Relaxed structures from a DFT study of Si vacancy in ScSi (Cmcm)

They can include metastable forms and reference structures, such as a clean host or a free molecule. Learned potentials proposed many of the starting structures, and made any amorphous part.

A periodic cell (Sc48Si47), relaxed in r2SCAN:
95
Lattice="-7.9832 9.8915 0 7.9832 9.8915 0 7.9832 0 -10.9901" pbc="T T T"
Sc 7.997 1.374 -10.085
Si 3.991 4.149 -10.077
Si 7.983 4.149 -10.077
Sc 5.987 6.341 -10.075
Sc 9.974 6.32 -10.073
Si 2.008 9.09 -10.076
Si 9.967 9.09 -10.075
Si 13.97 9.097 -10.085
Si 5.987 9.153 -10.082
Sc 11.961 11.265 -10.085
Si 3.997 14.035 -10.076
Si 7.978 14.035 -10.077
Sc 5.987 16.211 -10.076
Sc 9.983 16.212 -10.074
Sc 4.011 11.268 -10.033
Sc 7.963 11.268 -10.033
Si 5.987 0.796 -8.258
Sc 0.002 8.515 -8.256
Sc 11.972 8.515 -8.256
Sc 5.987 13.454 -8.254
Sc 5.987 3.569 -8.248
Si 3.992 5.738 -8.24
Si 7.982 5.738 -8.24
Sc 4.018 8.514 -8.245
Sc 7.956 8.514 -8.245
Si 1.999 10.683 -8.241
Si 5.987 10.685 -8.228
Si 9.975 10.683 -8.241
Sc 1.997 13.457 -8.249
Sc 9.977 13.458 -8.249
Si 3.988 15.633 -8.246
Si 7.986 15.633 -8.246
Sc 3.992 1.372 -6.414
Si 3.99 4.145 -6.411
Si 7.984 4.145 -6.411
Sc 1.995 6.316 -6.411
Sc 5.987 6.312 -6.392
Si -1.996 9.089 -6.445
Si 1.995 9.084 -6.411
Si 5.987 9.09 -6.378
Si 9.979 9.084 -6.412
Sc 0 11.263 -6.414
Sc 3.992 11.263 -6.409
Sc 7.982 11.264 -6.409
Si 3.99 14.037 -6.412
Si 7.984 14.037 -6.411
Sc 1.996 16.208 -6.411
Sc 5.987 16.203 -6.43
Sc 1.997 3.566 -4.573
Sc 5.987 3.562 -4.569
Si -0.001 5.738 -4.582
Si 3.988 5.742 -4.577
Sc -0.027 8.514 -4.578
Sc 3.989 8.515 -4.567
Sc 7.985 8.515 -4.567
Si -1.996 10.684 -4.595
Si 1.992 10.683 -4.581
Si 5.987 10.687 -4.565
Si 9.982 10.683 -4.582
Sc 1.995 13.457 -4.573
Sc 5.987 13.461 -4.575
Si 0.003 15.633 -4.577
Si 3.992 15.629 -4.582
Sc 4.018 18.406 -4.578
Sc -3.972 11.268 -2.79
Sc -0.02 11.268 -2.79
Si -0.001 4.149 -2.745
Si 3.997 4.144 -2.746
Sc -1.996 6.342 -2.748
Sc 1.991 6.32 -2.749
Sc 5.987 6.32 -2.747
Si 1.984 9.089 -2.747
Si 5.987 9.097 -2.738
Si -1.996 9.153 -2.74
Sc 3.977 11.265 -2.738
Sc 7.997 11.265 -2.738
Si -0.005 14.035 -2.746
Si 3.991 14.041 -2.745
Sc 2 16.212 -2.749
Si 2.007 18.981 -2.747
Sc -1.996 3.572 -0.916
Sc 2.004 3.566 -0.916
Si 3.992 5.745 -0.916
Si -0.002 5.75 -0.916
Sc -3.956 8.527 -0.916
Sc -0.036 8.527 -0.916
Sc 3.982 8.516 -0.916
Si -5.929 10.689 -0.916
Si 1.937 10.689 -0.916
Si 5.987 10.688 -0.916
Sc -1.996 13.496 -0.916
Sc 1.987 13.457 -0.916
Si 0 15.637 -0.916
Si 3.992 15.641 -0.916
Sc 0.008 18.408 -0.916

A periodic cell (Sc48Si47), relaxed in r2SCAN:
95
Lattice="-7.9832 9.8915 0 7.9832 9.8915 0 7.9832 0 -10.9901" pbc="T T T"
Sc 7.984 1.356 -10.094
Si 4.023 4.138 -10.052
Si 7.984 4.147 -10.089
Sc 6.004 6.333 -10.061
Sc 9.963 6.334 -10.061
Si 2.009 9.074 -10.091
Si 5.979 9.148 -10.074
Si 9.99 9.148 -10.073
Si 13.959 9.074 -10.091
Si 3.96 14.03 -10.051
Si 7.983 13.975 -10.081
Sc 5.984 16.183 -10.068
Sc 9.984 16.183 -10.069
Sc 4.001 11.243 -10.024
Sc 11.969 11.243 -10.023
Sc 7.985 11.176 -9.716
Si 5.99 0.763 -8.254
Sc 0.001 8.494 -8.274
Sc 4.012 8.479 -8.252
Sc 11.956 8.479 -8.252
Si 1.996 10.655 -8.254
Sc 6 3.542 -8.247
Si 4.003 5.72 -8.233
Si 7.984 5.709 -8.235
Sc 7.984 8.476 -8.219
Si 5.937 10.631 -8.174
Si 10.032 10.631 -8.174
Sc 1.984 13.434 -8.246
Sc 5.984 13.433 -8.248
Sc 9.983 13.433 -8.249
Si 3.981 15.612 -8.233
Si 7.984 15.625 -8.238
Si -2.001 9.035 -6.465
Si 2.003 9.035 -6.465
Sc 3.993 1.343 -6.411
Si 3.992 4.121 -6.412
Sc 1.995 6.285 -6.43
Sc 5.989 6.285 -6.393
Si 5.982 9.035 -6.358
Si 9.987 9.035 -6.358
Sc 0.001 11.226 -6.436
Sc 3.993 11.235 -6.412
Sc 7.984 11.226 -6.387
Si 0.001 14.011 -6.406
Si 3.992 14.012 -6.411
Si 7.984 14.011 -6.417
Sc 1.995 16.176 -6.393
Sc 5.989 16.176 -6.43
Sc 1.985 3.542 -4.577
Sc 5.984 3.541 -4.575
Si 0.001 5.709 -4.588
Si 3.982 5.721 -4.59
Sc 0.001 8.476 -4.604
Sc 3.973 8.479 -4.571
Si -2.046 10.631 -4.649
Si 2.049 10.631 -4.649
Si 5.99 10.655 -4.569
Si 9.979 10.655 -4.569
Sc 2 13.433 -4.574
Sc 6 13.434 -4.577
Si 0.001 15.625 -4.585
Si 4.003 15.612 -4.59
Sc 4.012 18.371 -4.571
Sc 7.984 8.494 -4.549
Sc 0.002 11.176 -3.106
Si 3.96 4.139 -2.772
Sc -1.979 6.333 -2.762
Sc 1.98 6.334 -2.762
Sc 5.984 6.292 -2.755
Si 2.007 9.148 -2.75
Sc -3.983 11.243 -2.799
Sc 3.986 11.243 -2.8
Si 4.023 14.03 -2.771
Sc 2.001 16.183 -2.754
Si 0.001 4.147 -2.734
Si -2.004 9.148 -2.749
Si 5.976 9.074 -2.732
Sc 7.984 11.247 -2.73
Si 0 13.975 -2.741
Si 2.009 18.965 -2.732
Sc -2.002 3.56 -0.917
Sc 2.003 3.56 -0.917
Si -3.956 5.758 -0.916
Si 0 5.784 -0.917
Si 3.956 5.76 -0.916
Sc -3.946 8.52 -0.916
Sc 3.947 8.521 -0.917
Sc 0.002 8.663 -0.916
Si -5.936 10.675 -0.916
Si 5.939 10.675 -0.917
Si -0.005 12.233 -0.916
Sc -2.141 13.591 -0.916
Sc 2.139 13.585 -0.916
Si 0 15.618 -0.916
Sc 0.001 18.388 -0.916
